Relaxed structures: Pm-3m HoTl(110) on Fm-3m TaN(100)

3 cells of HoTl(110) on 6 of TaN(100), with [1-11] along [011]; the film is strained by +1.9% and −4.0% in the plane and +0.8% along its normal. The learned potential PET-MAD placed the film on the substrate, for up to three pairs of terminations. DFT then relaxed up to 6 Å on each side of the interface, with the rest of the substrate held and the rest of the film rigid, and the same atoms of each slab alone.

The interface (15 Ho, 36 N, 36 Ta and 15 Tl atoms), relaxed in r2SCAN+rVV10:
102
Lattice="6.2063 0 0 0 9.3095 0 0 0 38.4" pbc="T T F"
N 2.826 3.003 6.747
N 5.929 3.003 6.747
N 2.826 6.106 6.747
N 5.929 6.106 6.747
N 2.826 9.209 6.747
N 5.929 9.209 6.747
Ta 1.272 1.448 7.108
Ta 4.376 1.448 7.108
Ta 1.272 4.551 7.108
Ta 4.376 4.551 7.108
Ta 1.272 7.654 7.108
Ta 4.376 7.654 7.108
Ta 2.865 3.025 9.033
Ta 5.969 3.025 9.033
Ta 2.865 6.128 9.033
Ta 5.969 6.128 9.033
Ta 2.865 9.231 9.033
Ta 5.969 9.231 9.033
N 1.314 1.476 9.284
N 4.418 1.476 9.284
N 1.314 4.58 9.284
N 4.418 4.58 9.284
N 1.314 7.683 9.284
N 4.418 7.683 9.284
N 2.802 3.011 11.288
N 5.905 3.011 11.288
N 2.802 6.114 11.288
N 5.905 6.114 11.288
N 2.802 9.217 11.288
N 5.905 9.217 11.288
Ta 1.259 1.462 11.499
Ta 4.362 1.462 11.499
Ta 1.259 4.565 11.499
Ta 4.362 4.565 11.499
Ta 1.259 7.668 11.499
Ta 4.362 7.668 11.499
Ta 2.764 3.045 13.518
Ta 6.138 2.982 13.487
Ta 3.035 6.119 13.495
Ta 2.928 9.184 13.496
Ta 6.076 9.287 13.482
N 4.463 4.396 13.63
Ta 5.851 6.103 13.55
N 1.338 7.591 13.645
N 4.449 1.505 13.687
N 1.42 1.409 13.803
N 1.333 4.693 13.77
N 4.511 7.775 13.793
N 5.946 3.006 15.722
N 2.903 3.103 15.732
N 2.967 6.055 15.719
Ta 4.504 4.603 15.805
N 5.967 6.242 15.815
Ta 1.498 7.639 15.819
N 2.799 9.304 15.754
N 6.069 9.261 15.756
Ta 4.401 1.425 15.945
Ta 1.298 4.628 16.044
Ta 4.391 7.781 16.023
Ta 1.329 1.607 16.05
N 4.452 4.574 17.865
N 1.282 7.795 17.885
Ta 2.992 2.803 18.004
Ta 6.176 3.25 18.033
Ta 2.846 6.316 18
Ta 5.84 9.187 17.979
Ta 2.952 0.011 18.066
N 4.636 1.565 18.126
Ta 6.159 6.004 18.08
N 1.263 1.405 18.225
N 4.5 7.602 18.231
N 1.643 4.575 18.263
Ho 0.641 1.39 20.511
Ho 2.254 4.54 20.546
Ho 4.492 7.582 20.572
Tl 1.391 7.573 20.676
Tl 5.447 4.367 20.825
Tl 3.637 1.485 20.859
Tl 1.406 2.949 23.399
Ho 4.51 2.954 23.43
Ho 0.3 6.072 23.387
Tl 3.383 6.058 23.414
Ho 2.437 9.128 23.378
Tl 5.567 9.163 23.398
Ho 0.361 1.394 26.069
Tl 3.464 1.394 26.069
Ho 2.429 4.497 26.069
Tl 5.532 4.497 26.069
Tl 1.395 7.601 26.069
Ho 4.498 7.601 26.069
Ho 4.501 2.946 28.746
Ho 0.364 6.049 28.746
Ho 2.433 9.152 28.746
Tl 1.4 2.946 28.763
Tl 3.469 6.049 28.763
Tl 5.538 9.152 28.763
Ho 0.362 1.388 31.479
Tl 3.468 1.386 31.546
Ho 2.431 4.491 31.479
Tl 5.536 4.489 31.546
Tl 1.399 7.592 31.546
Ho 4.5 7.594 31.479

The strained slab of Pm-3m HoTl(110) alone (15 Ho and 15 Tl atoms), relaxed in r2SCAN+rVV10:
30
Lattice="6.2063 0 0 0 9.3095 0 0 0 24" pbc="T T F"
Tl 3.368 1.428 6.502
Tl 5.443 4.536 6.509
Tl 1.305 7.636 6.508
Ho 0.263 1.441 6.666
Ho 2.337 4.538 6.664
Ho 4.405 7.647 6.664
Tl 1.271 3.017 9.338
Ho 4.376 3.017 9.328
Ho 0.233 6.122 9.328
Tl 3.335 6.119 9.338
Ho 2.302 9.228 9.326
Tl 5.404 9.22 9.339
Ho 0.197 1.485 11.995
Tl 3.3 1.485 11.995
Ho 2.265 4.589 11.995
Tl 5.369 4.589 11.995
Tl 1.231 7.692 11.995
Ho 4.334 7.692 11.995
Tl 1.236 3.037 14.689
Ho 4.338 3.037 14.672
Ho 0.2 6.14 14.672
Tl 3.305 6.14 14.689
Ho 2.269 9.243 14.672
Tl 5.374 9.243 14.689
Ho 0.199 1.479 17.405
Ho 2.267 4.582 17.405
Ho 4.336 7.685 17.405
Tl 3.304 1.477 17.473
Tl 5.372 4.58 17.473
Tl 1.235 7.683 17.473
